Relaxed structures: C2/c MgGeO3(110) on R-3m TlSbTe2(0001)

3 cells of MgGeO3(110) on 6 of TlSbTe2(0001), with [1-1-2] along [1-210]; the film is strained by +4.0% and −0.8% in the plane and −0.8% along its normal. The learned potential PET-MAD placed the film on the substrate, for up to three pairs of terminations. DFT then relaxed up to 6 Å on each side of the interface, with the rest of the substrate held and the rest of the film rigid, and the same atoms of each slab alone.

The interface (36 Ge, 36 Mg, 108 O, 18 Sb, 36 Te and 18 Tl atoms), relaxed in r2SCAN+rVV10:
252
Lattice="-8.8971 0 0 -2.2243 -11.5577 0 0 0 57.6" pbc="T T F"
Tl -6.648 -11.554 6.916
Tl -8.872 -7.701 6.916
Tl -2.199 -3.849 6.916
Te -2.237 -8.994 8.817
Te -4.461 -5.141 8.817
Te -6.685 -1.289 8.817
Te -6.656 -8.985 8.867
Te -8.88 -5.132 8.867
Te -2.207 -1.28 8.867
Sb -8.923 -10.287 10.426
Sb -2.25 -6.435 10.426
Sb -4.474 -2.582 10.426
Sb -4.502 -10.31 10.755
Sb -6.726 -6.457 10.755
Sb -8.951 -2.605 10.755
Te -8.897 -7.705 12.341
Te -4.449 -7.705 12.341
Te -6.673 -3.853 12.341
Te -2.224 -3.853 12.341
Te -4.449 0 12.341
Te 0 0 12.341
Tl -6.673 -8.989 14.502
Tl -2.224 -8.989 14.502
Tl -8.897 -5.137 14.502
Tl -4.449 -5.137 14.502
Tl -6.673 -1.284 14.502
Tl -2.224 -1.284 14.502
Te -8.897 -10.274 16.664
Te -4.449 -10.274 16.664
Te -6.673 -6.421 16.664
Te -2.224 -6.421 16.664
Te -8.897 -2.568 16.664
Te -4.449 -2.568 16.664
Sb -8.897 -7.705 18.38
Sb -4.449 -7.705 18.38
Sb -6.673 -3.853 18.38
Sb -2.224 -3.853 18.38
Sb -4.449 0 18.38
Sb 0 0 18.38
Te -6.673 -8.989 20.096
Te -2.224 -8.989 20.096
Te -8.897 -5.137 20.096
Te -4.449 -5.137 20.096
Te -6.673 -1.284 20.096
Te -2.224 -1.284 20.096
Tl -8.897 -10.274 22.257
Tl -4.449 -10.274 22.257
Tl -6.673 -6.421 22.257
Tl -2.224 -6.421 22.257
Tl -8.897 -2.568 22.257
Tl -4.449 -2.568 22.257
Te -8.882 -7.705 24.442
Te -4.449 -0.012 24.428
Te -0.034 -0.031 24.397
Te -4.442 -7.691 24.46
Te -6.669 -3.906 24.472
Te -2.234 -3.851 24.485
Sb -2.134 -8.9 26.014
Sb -6.667 -1.261 26.025
Sb -4.455 -5.155 26.102
Sb -2.221 -1.295 26.247
Sb -6.651 -8.965 26.326
Sb -8.86 -5.118 26.356
Te -8.895 -10.324 27.885
Te -4.425 -10.233 27.947
Te -2.223 -6.582 27.908
Te -6.636 -6.428 27.935
Te -8.861 -2.559 27.936
Te -4.564 -2.486 27.891
Tl -2.373 -3.868 29.632
Tl -6.544 -11.425 29.707
Tl -8.88 -7.905 29.956
O -10.366 -9.675 31.709
O -6.704 -5.89 31.715
O -2.963 -2.082 31.734
Mg -3.23 -9.129 32.324
Mg -4.713 -1.391 32.302
O -5.098 -8.351 32.351
Mg -8.388 -5.26 32.393
O -1.369 -4.494 32.425
O -6.627 -0.649 32.402
Ge -5.685 -6.762 32.748
Ge -9.406 -10.606 32.765
Ge -1.964 -2.905 32.838
O -4.043 -10.757 33.012
O -9.236 -6.895 33.04
O -5.522 -3.026 33.027
O -7.971 -9.539 33.299
O -4.26 -5.682 33.294
O -0.548 -1.832 33.345
Mg -5.846 -10.012 33.423
Mg -2.133 -6.151 33.486
Mg -7.314 -2.28 33.474
O -2.774 -8.05 33.949
O -7.938 -4.18 33.989
O -4.247 -0.349 33.951
Ge -8.32 -7.926 34.077
Ge -4.631 -4.067 34.065
Ge -0.919 -0.203 34.081
O -10.42 -10.927 34.291
O -6.691 -7.111 34.283
O -2.993 -3.259 34.325
O -5.106 -9.27 35.253
O -1.394 -5.406 35.278
O -6.592 -1.548 35.272
Ge -3.515 -8.41 35.456
Ge -8.7 -4.546 35.484
Ge -4.991 -0.702 35.457
O -9.057 -8.259 35.592
O -5.349 -4.41 35.588
O -1.651 -0.548 35.596
O -7.552 -10.61 36.12
O -3.844 -6.756 36.118
O -9.041 -2.899 36.143
Mg -9.682 -10.083 36.235
Mg -5.972 -6.235 36.232
Mg -2.272 -2.378 36.248
Ge -6.179 -9.554 36.685
O -2.707 -9.381 36.65
Ge -2.479 -5.697 36.699
O -7.891 -5.533 36.66
Ge -7.664 -1.84 36.699
O -4.19 -1.678 36.653
O -6.658 -7.972 37.118
O -2.955 -4.118 37.136
O -8.146 -0.259 37.127
Mg -3.385 -11.264 37.397
Mg -8.575 -7.412 37.397
Mg -4.868 -3.559 37.397
O -5.346 -10.573 37.824
O -1.639 -6.72 37.824
O -6.829 -2.868 37.824
O -9.281 -9.25 38.143
O -5.574 -5.398 38.143
O -1.867 -1.545 38.143
Mg -2.343 -8.558 38.569
Mg -7.533 -4.705 38.569
Mg -3.826 -0.852 38.569
O -4.273 -7.983 38.877
O -9.463 -4.131 38.877
O -5.756 -0.278 38.877
O -3.012 -10.421 39.291
Ge -8.461 -10.248 39.315
O -8.202 -6.568 39.291
Ge -4.754 -6.396 39.315
O -4.495 -2.716 39.291
Ge -1.046 -2.543 39.315
Mg -4.954 -9.743 39.698
Mg -1.246 -5.891 39.698
Mg -6.436 -2.038 39.698
O -7.07 -9.189 39.854
O -3.363 -5.337 39.854
O -8.553 -1.484 39.854
O -1.823 -7.755 40.361
O -7.013 -3.902 40.361
O -3.306 -0.05 40.361
Ge -2.222 -11.378 40.517
Ge -7.412 -7.526 40.517
Ge -3.705 -3.673 40.517
O -9.527 -10.509 40.761
O -5.819 -6.656 40.761
O -2.112 -2.803 40.761
O -4.209 -8.927 41.606
O -9.399 -5.074 41.606
O -5.691 -1.222 41.606
Ge -2.615 -8.058 41.851
Ge -7.805 -4.206 41.851
Ge -4.098 -0.353 41.851
O -8.205 -7.828 42.007
O -4.498 -3.975 42.007
O -0.791 -0.122 42.007
O -6.665 -10.247 42.513
O -2.957 -6.394 42.513
O -8.148 -2.542 42.513
Mg -8.78 -9.694 42.67
Mg -5.073 -5.841 42.67
Mg -1.366 -1.988 42.67
Ge -5.274 -9.189 43.052
O -1.826 -9.017 43.077
Ge -1.566 -5.336 43.052
O -7.016 -5.164 43.077
Ge -6.756 -1.483 43.052
O -3.308 -1.312 43.077
O -9.46 -11.453 43.49
O -5.753 -7.601 43.49
O -2.046 -3.748 43.49
Mg -2.493 -10.879 43.797
Mg -7.683 -7.026 43.797
Mg -3.976 -3.174 43.797
O -4.454 -10.187 44.225
O -9.644 -6.335 44.225
O -5.937 -2.482 44.225
O -8.389 -8.865 44.543
O -4.682 -5.013 44.543
O -0.975 -1.16 44.543
Mg -10.348 -8.172 44.97
Mg -6.641 -4.32 44.97
Mg -2.933 -0.467 44.97
O -7.088 -11.451 45.277
O -3.381 -7.598 45.277
O -8.571 -3.746 45.277
O -2.139 -10.044 45.709
Ge -7.556 -9.868 45.69
O -7.329 -6.191 45.709
Ge -3.849 -6.016 45.69
O -3.622 -2.338 45.709
Ge -9.039 -2.163 45.69
Mg -4.056 -9.341 46.151
O -6.181 -8.809 46.235
Mg -9.245 -5.488 46.151
O -2.474 -4.956 46.235
Mg -5.538 -1.636 46.151
O -7.664 -1.104 46.235
O -4.689 -11.163 46.782
O -9.88 -7.31 46.782
O -6.172 -3.458 46.782
Ge -10.229 -11.016 46.901
Ge -6.522 -7.164 46.901
Ge -2.815 -3.311 46.901
O -8.642 -10.15 47.107
O -4.935 -6.297 47.107
O -1.228 -2.445 47.107
O -3.342 -8.457 48.095
O -8.532 -4.604 48.095
O -4.825 -0.752 48.095
Ge -5.416 -11.495 48.307
Ge -1.709 -7.643 48.307
Ge -6.899 -3.79 48.307
O -10.987 -11.384 48.394
O -7.28 -7.532 48.394
O -3.573 -3.679 48.394
Mg -7.904 -9.434 48.907
Mg -4.197 -5.582 48.907
Mg -0.49 -1.729 48.907
O -5.78 -9.878 49.065
O -2.073 -6.025 49.065
O -7.263 -2.173 49.065
O -9.692 -8.674 49.338
O -5.985 -4.822 49.338
O -2.278 -0.969 49.338
Ge -4.353 -8.809 49.622
Ge -9.543 -4.956 49.622
Ge -5.836 -1.104 49.622
O -8.669 -11.076 50.01
Mg -10.536 -10.294 49.986
O -4.962 -7.224 50.01
Mg -6.829 -6.442 49.986
O -1.255 -3.371 50.01
Mg -3.122 -2.589 49.986
O -3.348 -9.701 50.648
O -8.538 -5.848 50.648
O -4.831 -1.996 50.648

The strained slab of C2/c MgGeO3(110) alone (36 Ge, 36 Mg and 108 O atoms), relaxed in r2SCAN+rVV10:
180
Lattice="-8.8971 0 0 -2.2243 -11.5577 0 0 0 32" pbc="T T F"
O -10.389 -9.716 6.532
O -6.681 -5.864 6.532
O -2.974 -2.01 6.532
Mg -3.199 -9.121 7.192
O -5.072 -8.338 7.178
Mg -8.388 -5.268 7.192
O -1.365 -4.485 7.178
Mg -4.681 -1.415 7.192
O -6.555 -0.632 7.178
Ge -9.387 -10.605 7.565
Ge -5.679 -6.753 7.565
Ge -1.972 -2.9 7.565
O -4.043 -10.74 7.85
O -5.526 -3.035 7.85
O -9.233 -6.888 7.85
O -7.956 -9.537 8.114
O -4.249 -5.684 8.114
O -0.542 -1.832 8.114
Mg -5.828 -9.977 8.284
Mg -2.121 -6.125 8.284
Mg -7.311 -2.272 8.284
O -2.75 -8.03 8.788
O -7.94 -4.177 8.788
O -4.233 -0.324 8.788
Ge -8.321 -7.923 8.878
Ge -4.614 -4.07 8.878
Ge -0.907 -0.217 8.878
O -10.394 -10.964 9.093
O -6.687 -7.111 9.093
O -2.979 -3.259 9.093
O -5.096 -9.251 10.085
O -1.389 -5.398 10.085
O -6.579 -1.546 10.085
Ge -3.503 -8.395 10.286
Ge -8.693 -4.543 10.286
Ge -4.986 -0.69 10.286
O -9.044 -8.259 10.401
O -5.337 -4.407 10.401
O -1.63 -0.554 10.401
O -7.547 -10.599 10.946
O -3.84 -6.747 10.946
O -9.03 -2.894 10.947
Mg -9.675 -10.081 11.042
Mg -5.968 -6.228 11.042
Mg -2.261 -2.376 11.042
Ge -6.175 -9.542 11.51
O -2.696 -9.38 11.466
Ge -2.468 -5.689 11.51
O -7.886 -5.528 11.466
Ge -7.658 -1.837 11.51
O -4.179 -1.675 11.466
O -6.652 -7.961 11.941
O -2.945 -4.108 11.941
O -8.135 -0.256 11.941
Mg -3.378 -11.262 12.206
Mg -8.568 -7.409 12.206
Mg -4.861 -3.557 12.206
O -5.338 -10.571 12.634
O -1.631 -6.718 12.634
O -6.821 -2.866 12.634
O -9.273 -9.248 12.952
O -5.566 -5.396 12.952
O -1.859 -1.543 12.952
Mg -2.335 -8.555 13.379
Mg -7.525 -4.703 13.379
Mg -3.818 -0.85 13.379
O -4.266 -7.981 13.686
O -9.456 -4.129 13.686
O -5.748 -0.276 13.686
O -3.004 -10.418 14.1
Ge -8.453 -10.246 14.124
O -8.194 -6.566 14.1
Ge -4.746 -6.393 14.124
O -4.487 -2.713 14.1
Ge -1.039 -2.541 14.124
Mg -4.946 -9.741 14.508
Mg -1.239 -5.888 14.508
Mg -6.429 -2.036 14.508
O -7.063 -9.187 14.663
O -3.356 -5.335 14.663
O -8.546 -1.482 14.663
O -1.816 -7.753 15.17
O -7.006 -3.9 15.17
O -3.299 -0.048 15.17
Ge -2.215 -11.376 15.326
Ge -7.405 -7.524 15.326
Ge -3.698 -3.671 15.326
O -9.519 -10.507 15.57
O -5.812 -6.654 15.57
O -2.105 -2.801 15.57
O -4.201 -8.925 16.415
O -9.391 -5.072 16.415
O -5.684 -1.22 16.415
Ge -2.608 -8.056 16.66
Ge -7.798 -4.204 16.66
Ge -4.09 -0.351 16.66
O -8.197 -7.826 16.816
O -4.49 -3.973 16.816
O -0.783 -0.12 16.816
O -6.657 -10.245 17.322
O -2.95 -6.392 17.322
O -8.14 -2.54 17.322
Mg -8.772 -9.691 17.479
Mg -5.065 -5.839 17.479
Mg -1.358 -1.986 17.479
Ge -5.266 -9.187 17.862
O -1.818 -9.015 17.886
Ge -1.559 -5.334 17.862
O -7.008 -5.162 17.886
Ge -6.749 -1.481 17.862
O -3.301 -1.31 17.886
O -9.453 -11.451 18.3
O -5.746 -7.598 18.3
O -2.038 -3.746 18.3
Mg -2.486 -10.877 18.606
Mg -7.676 -7.024 18.606
Mg -3.969 -3.172 18.606
O -4.446 -10.185 19.034
O -9.636 -6.333 19.034
O -5.929 -2.48 19.034
O -8.381 -8.863 19.352
O -4.674 -5.01 19.352
O -0.967 -1.158 19.352
Mg -10.34 -8.17 19.779
Mg -6.633 -4.317 19.779
Mg -2.926 -0.465 19.779
O -7.081 -11.449 20.086
O -3.373 -7.596 20.086
O -8.563 -3.744 20.086
O -2.131 -10.042 20.518
Ge -7.548 -9.866 20.5
O -7.321 -6.189 20.518
Ge -3.841 -6.014 20.5
O -3.614 -2.336 20.518
Ge -9.031 -2.161 20.5
Mg -4.048 -9.339 20.961
O -6.174 -8.807 21.045
Mg -9.238 -5.486 20.961
O -2.466 -4.954 21.045
Mg -5.531 -1.633 20.961
O -7.656 -1.102 21.045
O -4.682 -11.161 21.591
O -9.872 -7.308 21.591
O -6.165 -3.456 21.591
Ge -10.222 -11.014 21.71
Ge -6.514 -7.162 21.71
Ge -2.807 -3.309 21.71
O -8.635 -10.148 21.916
O -4.928 -6.295 21.916
O -1.22 -2.443 21.916
O -3.334 -8.455 22.905
O -8.524 -4.602 22.905
O -4.817 -0.75 22.905
Ge -5.408 -11.493 23.117
Ge -1.701 -7.641 23.117
Ge -6.891 -3.788 23.117
O -10.979 -11.382 23.203
O -7.272 -7.53 23.203
O -3.565 -3.677 23.203
Mg -7.897 -9.432 23.717
Mg -4.189 -5.58 23.717
Mg -0.482 -1.727 23.717
O -5.773 -9.876 23.874
O -2.066 -6.023 23.874
O -7.256 -2.171 23.874
O -9.684 -8.672 24.147
O -5.977 -4.819 24.147
O -2.27 -0.967 24.147
Ge -4.345 -8.807 24.432
Ge -9.535 -4.954 24.432
Ge -5.828 -1.102 24.432
O -8.661 -11.074 24.819
Mg -10.528 -10.292 24.795
O -4.954 -7.222 24.819
Mg -6.821 -6.44 24.795
O -1.247 -3.369 24.819
Mg -3.114 -2.587 24.795
O -3.34 -9.699 25.457
O -8.53 -5.846 25.457
O -4.823 -1.994 25.457
